Relaxed structures: P21/c La2SiO5(100) on Pnnm RuP2(010)

2 cells of La2SiO5(100) on 7 of RuP2(010), with [010] along [10-2]; the film is strained by +2.9% and −4.6% in the plane and +1.4% along its normal. The learned potential PET-MAD placed the film on the substrate, for up to three pairs of terminations. DFT then relaxed up to 6 Å on each side of the interface, with the rest of the substrate held and the rest of the film rigid, and the same atoms of each slab alone.

The interface (48 La, 120 O, 112 P, 56 Ru and 24 Si atoms), relaxed in r2SCAN+rVV10:
360
Lattice="-5.7778 5.1046 0 -8.6668 -10.2093 0 0 0 64" pbc="T T F"
P -11.556 -5.914 7.565
P -8.667 -5.914 7.565
P -5.778 -5.914 7.565
P -8.667 -0.809 7.565
P -5.778 -0.809 7.565
P -2.889 -0.809 7.565
P -5.778 4.296 7.565
Ru -10.113 -7.621 8.363
Ru -7.225 -7.621 8.363
Ru -10.113 -2.517 8.363
Ru -7.225 -2.517 8.363
Ru -4.336 -2.517 8.363
Ru -7.225 2.588 8.363
Ru -4.335 2.588 8.363
P -8.667 -9.352 9.017
P -11.556 -4.248 9.017
P -8.667 -4.248 9.017
P -5.778 -4.248 9.017
P -8.667 0.857 9.017
P -5.778 0.857 9.017
P -2.889 0.857 9.017
P -10.11 -6.821 10.456
P -7.221 -6.821 10.456
P -10.11 -1.716 10.456
P -7.221 -1.716 10.456
P -4.332 -1.716 10.456
P -7.221 3.389 10.456
P -4.332 3.389 10.456
Ru -8.665 -10.207 11.228
Ru -11.554 -5.102 11.228
Ru -8.665 -5.102 11.228
Ru -5.776 -5.102 11.228
Ru -8.665 0.003 11.228
Ru -5.776 0.003 11.228
Ru -2.888 0.003 11.228
P -10.109 -8.493 11.944
P -7.22 -8.493 11.944
P -10.109 -3.389 11.944
P -7.22 -3.389 11.944
P -4.331 -3.389 11.944
P -7.22 1.716 11.944
P -4.331 1.716 11.944
P -11.556 -5.933 13.41
P -8.667 -5.933 13.41
P -5.778 -5.933 13.41
P -8.667 -0.828 13.41
P -5.778 -0.828 13.41
P -2.889 -0.828 13.41
P -5.778 4.277 13.41
Ru -10.111 -7.657 14.155
Ru -7.222 -7.657 14.155
Ru -10.111 -2.552 14.155
Ru -7.222 -2.552 14.155
Ru -4.333 -2.552 14.155
Ru -7.222 2.552 14.155
Ru -4.333 2.552 14.155
P -8.667 -9.381 14.899
P -11.556 -4.277 14.899
P -8.667 -4.277 14.899
P -5.778 -4.277 14.899
P -8.667 0.828 14.899
P -5.778 0.828 14.899
P -2.889 0.828 14.899
P -10.111 -6.829 16.356
P -7.222 -6.829 16.356
P -10.111 -1.724 16.356
P -7.222 -1.724 16.356
P -4.333 -1.724 16.356
P -7.222 3.38 16.356
P -4.333 3.38 16.356
Ru -11.556 -5.105 17.1
Ru -8.667 -5.105 17.1
Ru -5.778 -5.105 17.1
Ru -8.667 0 17.1
Ru -5.778 0 17.1
Ru -2.889 0 17.1
Ru 0 0 17.1
P -10.111 -8.485 17.845
P -7.222 -8.485 17.845
P -10.111 -3.38 17.845
P -7.222 -3.38 17.845
P -4.333 -3.38 17.845
P -7.222 1.724 17.845
P -4.333 1.724 17.845
P -11.556 -5.933 19.302
P -8.667 -5.933 19.302
P -5.778 -5.933 19.302
P -8.667 -0.828 19.302
P -5.778 -0.828 19.302
P -2.889 -0.828 19.302
P -5.778 4.277 19.302
Ru -10.111 -7.657 20.046
Ru -7.222 -7.657 20.046
Ru -10.111 -2.552 20.046
Ru -7.222 -2.552 20.046
Ru -4.333 -2.552 20.046
Ru -7.222 2.552 20.046
Ru -4.333 2.552 20.046
P -8.667 -9.381 20.79
P -11.556 -4.277 20.79
P -8.667 -4.277 20.79
P -5.778 -4.277 20.79
P -8.667 0.828 20.79
P -5.778 0.828 20.79
P -2.889 0.828 20.79
P -10.111 -6.829 22.247
P -7.222 -6.829 22.247
P -10.111 -1.724 22.247
P -7.222 -1.724 22.247
P -4.333 -1.724 22.247
P -7.222 3.38 22.247
P -4.333 3.38 22.247
Ru -11.556 -5.105 22.992
Ru -8.667 -5.105 22.992
Ru -5.778 -5.105 22.992
Ru -8.667 0 22.992
Ru -5.778 0 22.992
Ru -2.889 0 22.992
Ru 0 0 22.992
P -10.111 -8.485 23.736
P -7.222 -8.485 23.736
P -10.111 -3.38 23.736
P -7.222 -3.38 23.736
P -4.333 -3.38 23.736
P -7.222 1.724 23.736
P -4.333 1.724 23.736
P -11.571 -5.956 25.183
P -5.771 -5.96 25.173
P -8.668 -5.949 25.188
P -8.673 -0.854 25.182
P -5.779 -0.846 25.192
P -2.884 -0.844 25.189
P -5.761 4.261 25.182
Ru -10.124 -7.651 25.912
Ru -7.221 -7.657 25.92
Ru -10.105 -2.559 25.939
Ru -4.335 -2.551 25.925
Ru -7.206 2.561 25.924
Ru -7.215 -2.565 25.95
Ru -4.335 2.516 25.977
P -5.76 -4.282 26.642
P -8.664 -9.374 26.659
P -11.563 -4.279 26.674
P -8.672 -4.289 26.682
P -8.658 0.83 26.66
P -5.772 0.827 26.685
P -2.878 0.812 26.692
P -10.142 -6.765 28.088
P -7.205 -6.793 28.098
P -4.329 -1.697 28.118
P -7.216 -1.642 28.112
P -7.17 3.443 28.104
P -10.112 -1.721 28.157
P -4.31 3.442 28.187
Ru -8.612 -10.111 28.779
Ru -8.603 -5.058 28.798
Ru -11.625 -5.008 28.77
Ru -5.756 -5.028 28.761
Ru -2.911 0.032 28.828
Ru -8.651 0.078 28.76
Ru -5.793 0.087 28.821
P -10.087 -8.429 29.507
P -7.242 -3.376 29.454
P -4.274 1.709 29.544
P -4.291 -3.378 29.568
P -7.221 1.807 29.59
P -7.151 -8.365 29.66
P -10.17 -3.334 29.677
O -7.326 -2.845 31.02
O -4.177 2.095 31.142
O -7.636 -5.39 31.628
O -3.246 -0.328 31.58
La -10.959 -1.224 31.924
La -6.666 3.919 31.897
La -8.928 -7.257 32.005
La -4.833 -1.958 32.04
O -8.864 -0.448 32.082
O -6.189 -0.088 32.113
Si -7.422 -3.952 32.307
Si -3.409 1.132 32.311
O -13.261 -5.553 32.439
O -10.508 -5.514 32.49
O -12.081 -3.175 32.746
Si -7.628 0.4 32.669
O -1.837 1.372 32.676
O -7.948 2.023 32.674
O -5.849 -4.006 32.753
Si -11.905 -4.807 32.88
O -8.222 -3.536 33.655
O -4.111 1.333 33.773
O -8.758 -7.353 34.346
O -4.526 -2.154 34.341
O -10.993 -1.053 34.332
O -0.976 -1.013 34.258
O -7.556 0.133 34.319
O -11.901 -4.931 34.547
La -1.615 1.159 35.126
La -5.894 -3.963 35.179
La -2.344 -2.682 35.165
La -6.619 -7.795 35.276
La -9.712 -5.407 35.297
La -8.935 -1.601 35.32
La -4.666 3.532 35.307
La -5.408 -0.245 35.38
O -11.163 -7.141 36.186
O -10.275 -3.311 36.244
O -6.808 -2.035 36.239
O -6.056 1.845 36.25
O -8.186 -9.411 36.377
O -7.281 -5.601 36.369
O -3.802 -4.297 36.37
O -2.957 -0.505 36.367
O -9.395 -5.614 37.826
O -9.279 -1.273 37.839
O -5.061 -0.51 37.826
O -4.945 3.832 37.839
Si -7.764 -5.508 37.93
Si -13.714 -4.74 37.931
Si -3.431 -0.403 37.93
Si -9.381 0.365 37.931
O -12.259 -4.379 38.568
O -7.613 -4.003 38.556
O -7.926 0.726 38.568
O -3.28 1.102 38.556
La -11.229 -6.804 38.729
La -10.125 -3.323 38.725
La -6.896 -1.699 38.729
La -5.792 1.782 38.725
O -9.03 -9.194 38.907
O -7.027 -6.538 38.91
O -4.697 -4.09 38.907
O -2.694 -1.434 38.91
O -10.49 -5.003 40.518
O -8.484 -2.34 40.517
O -6.157 0.101 40.518
O -4.151 2.765 40.517
La -7.39 -8.219 40.703
La -6.285 -4.74 40.7
La -3.056 -3.114 40.703
La -1.951 0.365 40.7
O -9.906 -7.54 40.878
O -5.572 -2.435 40.878
O -11.033 -2.054 40.859
O -6.7 3.05 40.859
Si -9.752 -6.033 41.499
Si -9.577 -1.693 41.495
Si -5.419 -0.928 41.499
Si -5.243 3.411 41.495
O -8.121 -5.926 41.603
O -14.015 -5.161 41.592
O -3.788 -0.821 41.603
O -9.681 -0.056 41.592
O -10.202 -5.878 43.068
O -9.385 -2.134 43.063
O -5.868 -0.773 43.068
O -5.052 2.971 43.063
O -7.098 -8.23 43.183
O -6.329 -4.427 43.183
O -2.764 -3.125 43.183
O -1.996 0.678 43.183
La -8.492 -9.934 44.071
La -7.779 -6.1 44.073
La -4.158 -4.829 44.071
La -3.445 -0.996 44.073
La -11.564 -7.595 44.272
La -10.853 -3.761 44.275
La -7.231 -2.491 44.272
La -6.52 1.344 44.275
O -12.246 -5.465 45.162
O -8.683 -4.163 45.163
O -7.913 -0.36 45.162
O -4.349 0.941 45.163
O -9.142 -7.816 45.278
O -5.622 -6.458 45.279
O -4.809 -2.711 45.278
O -1.288 -1.353 45.279
O -11.225 -7.771 46.742
O -6.892 -2.666 46.742
Si -9.595 -7.664 46.846
O -11.109 -3.429 46.755
Si -5.261 -2.559 46.846
Si -11.211 -1.791 46.847
O -6.776 1.675 46.755
Si -6.878 3.313 46.847
O -9.444 -6.159 47.472
O -9.756 -1.431 47.484
O -5.11 -1.054 47.472
O -5.423 3.674 47.484
La -11.956 -5.479 47.641
La -8.726 -3.856 47.645
La -7.622 -0.375 47.641
La -4.393 1.249 47.645
O -8.858 -8.695 47.826
O -6.528 -6.246 47.823
O -4.524 -3.59 47.826
O -2.194 -1.141 47.823
O -10.315 -4.496 49.433
O -7.987 -2.055 49.434
O -5.982 0.608 49.433
O -3.654 3.05 49.434
La -8.115 -6.896 49.616
La -4.887 -5.271 49.619
La -3.782 -1.791 49.616
La -0.554 -0.166 49.619
O -7.403 -4.591 49.794
O -12.864 -4.211 49.776
O -3.07 0.513 49.794
O -8.53 0.894 49.776
Si -11.407 -3.85 50.411
Si -7.25 -3.084 50.415
Si -7.074 1.255 50.411
Si -2.916 2.02 50.415
O -9.952 -8.082 50.519
O -5.619 -2.977 50.519
O -11.512 -2.212 50.508
O -7.178 2.892 50.508
O -11.209 -4.311 51.963
O -7.737 -2.945 51.966
O -6.876 0.793 51.963
O -3.404 2.16 51.966
O -8.178 -6.572 52.096
O -4.57 -5.298 52.089
O -3.845 -1.467 52.096
O -0.236 -0.193 52.089
La -9.563 -8.314 52.982
La -6.038 -6.955 52.968
La -5.23 -3.209 52.982
La -1.705 -1.85 52.968
La -12.678 -5.925 53.211
La -9.058 -4.65 53.234
La -8.344 -0.82 53.211
La -4.724 0.454 53.234
O -10.535 -6.437 54.116
O -13.049 -3.597 54.112
O -9.85 -2.567 54.13
O -6.202 -1.332 54.116
O -8.716 1.508 54.112
O -5.517 2.538 54.13
O -6.716 -4.711 54.153
O -2.383 0.394 54.153
O -13.188 -5.604 55.661
O -8.698 -5.113 55.685
Si -13.12 -3.956 55.744
O -8.854 -0.499 55.661
O -4.365 -0.008 55.685
Si -8.787 1.148 55.744
Si -7.078 -4.796 55.786
Si -2.745 0.309 55.786
O -8.624 -8.241 56.257
O -4.291 -3.136 56.257
La -10.276 -6.575 56.394
O -6.109 -5.942 56.354
La -10.03 -2.311 56.398
La -5.943 -1.471 56.394
O -1.776 -0.837 56.354
La -5.697 2.794 56.398
O -11.689 -3.81 56.511
O -7.192 -3.331 56.514
O -7.356 1.295 56.511
O -2.859 1.773 56.514

The strained slab of P21/c La2SiO5(100) alone (48 La, 120 O and 24 Si atoms), relaxed in r2SCAN+rVV10:
192
Lattice="-5.7778 5.1046 0 -8.6668 -10.2093 0 0 0 38.4" pbc="T T F"
O -7.777 -5.209 6.819
O -13.402 -4.735 6.823
O -3.443 -0.104 6.819
O -9.069 0.37 6.824
La -9.03 -7.079 7.005
O -8.88 -2.612 6.984
La -4.697 -1.974 7.005
La -10.732 -1.135 6.993
O -4.546 2.493 6.984
La -6.398 3.97 6.993
O -10.689 -5.409 7.084
O -6.355 -0.304 7.084
Si -11.976 -4.601 7.611
Si -7.912 -3.753 7.568
Si -7.642 0.503 7.611
Si -3.579 1.351 7.568
O -6.29 -3.446 7.69
O -11.936 -2.948 7.707
O -1.956 1.659 7.69
O -7.603 2.157 7.707
O -12.052 -4.974 9.24
O -8.288 -3.851 9.198
O -7.718 0.13 9.24
O -3.955 1.254 9.198
O -8.791 -7.235 9.277
O -5.148 -6 9.262
O -4.458 -2.13 9.276
O -0.815 -0.895 9.262
La -5.939 -3.91 10.134
La -1.606 1.194 10.134
La -6.651 -7.746 10.16
La -2.318 -2.641 10.16
La -9.761 -5.351 10.393
La -8.953 -1.6 10.41
La -5.428 -0.246 10.393
La -4.62 3.504 10.41
O -11.144 -7.104 11.267
O -10.428 -3.261 11.274
O -6.811 -1.999 11.267
O -6.095 1.844 11.274
O -8.116 -9.352 11.403
O -7.259 -5.609 11.402
O -3.782 -4.248 11.403
O -2.926 -0.505 11.402
O -9.378 -5.582 12.857
O -9.262 -1.24 12.87
O -5.044 -0.477 12.857
O -4.928 3.864 12.87
Si -7.747 -5.475 12.961
Si -13.697 -4.707 12.963
Si -3.414 -0.37 12.961
Si -9.364 0.398 12.963
O -12.242 -4.346 13.599
O -7.596 -3.97 13.587
O -7.908 0.758 13.599
O -3.263 1.135 13.587
La -11.212 -6.771 13.76
La -10.108 -3.29 13.756
La -6.878 -1.667 13.76
La -5.775 1.815 13.756
O -9.013 -9.161 13.938
O -7.01 -6.505 13.941
O -4.68 -4.057 13.938
O -2.677 -1.401 13.941
O -10.473 -4.97 15.549
O -8.467 -2.307 15.548
O -6.139 0.134 15.549
O -4.134 2.798 15.548
La -7.373 -8.186 15.734
La -6.267 -4.707 15.731
La -3.039 -3.082 15.734
La -1.934 0.398 15.731
O -9.889 -7.507 15.909
O -5.555 -2.402 15.909
O -11.016 -2.021 15.891
O -6.683 3.083 15.891
Si -9.735 -6 16.53
Si -9.56 -1.66 16.526
Si -5.402 -0.895 16.53
Si -5.226 3.444 16.526
O -8.104 -5.893 16.634
O -13.998 -5.128 16.623
O -3.771 -0.788 16.634
O -9.664 -0.023 16.623
O -10.184 -5.845 18.099
O -9.368 -2.101 18.094
O -5.851 -0.74 18.099
O -5.035 3.003 18.094
O -7.081 -8.197 18.214
O -6.312 -4.394 18.214
O -2.747 -3.092 18.214
O -1.979 0.711 18.214
La -8.475 -9.901 19.102
La -7.762 -6.068 19.104
La -4.141 -4.797 19.102
La -3.428 -0.963 19.104
La -11.547 -7.562 19.303
La -10.836 -3.728 19.306
La -7.214 -2.458 19.303
La -6.502 1.377 19.306
O -12.229 -5.432 20.193
O -8.665 -4.13 20.194
O -7.896 -0.328 20.193
O -4.332 0.974 20.194
O -9.125 -7.783 20.309
O -5.605 -6.425 20.31
O -4.792 -2.678 20.309
O -1.271 -1.32 20.31
O -11.208 -7.738 21.774
O -11.092 -3.397 21.786
O -6.875 -2.633 21.774
O -6.759 1.708 21.786
Si -9.578 -7.631 21.877
Si -5.244 -2.526 21.877
Si -11.194 -1.759 21.879
Si -6.861 3.346 21.879
O -9.427 -6.126 22.503
O -9.739 -1.398 22.515
O -5.093 -1.022 22.503
O -5.406 3.707 22.515
La -11.939 -5.447 22.672
La -8.709 -3.823 22.676
La -7.605 -0.342 22.672
La -4.376 1.282 22.676
O -8.841 -8.662 22.857
O -6.511 -6.213 22.854
O -4.507 -3.557 22.857
O -2.177 -1.109 22.854
O -10.298 -4.463 24.464
O -7.97 -2.022 24.465
O -5.964 0.641 24.464
O -3.637 3.083 24.465
La -8.098 -6.863 24.647
La -3.765 -1.759 24.647
La -4.87 -5.238 24.65
La -0.536 -0.133 24.65
O -7.386 -4.558 24.826
O -12.847 -4.178 24.807
O -3.053 0.546 24.826
O -8.513 0.927 24.807
Si -11.39 -3.817 25.442
Si -7.233 -3.052 25.446
Si -7.057 1.288 25.442
Si -2.899 2.053 25.446
O -11.495 -2.18 25.539
O -7.161 2.925 25.539
O -9.935 -8.049 25.55
O -5.601 -2.945 25.55
O -11.192 -4.279 26.994
O -7.72 -2.912 26.997
O -6.859 0.826 26.994
O -3.387 2.192 26.997
O -8.161 -6.539 27.127
O -4.553 -5.265 27.12
O -3.828 -1.434 27.127
O -0.219 -0.161 27.12
La -9.546 -8.281 28.013
La -6.021 -6.922 27.999
La -5.213 -3.177 28.013
La -1.688 -1.817 27.999
La -12.661 -5.892 28.242
La -8.327 -0.787 28.242
La -9.041 -4.617 28.266
La -4.707 0.487 28.266
O -10.518 -6.404 29.147
O -13.032 -3.564 29.143
O -6.185 -1.299 29.147
O -8.698 1.541 29.143
O -6.699 -4.678 29.184
O -9.833 -2.534 29.161
O -2.366 0.426 29.184
O -5.5 2.57 29.161
O -13.171 -5.571 30.692
O -8.681 -5.08 30.716
O -8.837 -0.467 30.692
O -4.348 0.025 30.716
Si -7.061 -4.763 30.817
Si -13.103 -3.924 30.775
Si -2.728 0.341 30.817
Si -8.77 1.181 30.775
O -8.607 -8.208 31.288
O -4.274 -3.103 31.288
La -10.259 -6.542 31.425
O -6.092 -5.909 31.385
La -10.013 -2.278 31.43
La -5.925 -1.438 31.425
O -1.759 -0.804 31.385
La -5.68 2.827 31.43
O -11.672 -3.777 31.542
O -7.175 -3.299 31.545
O -7.339 1.327 31.542
O -2.842 1.806 31.545
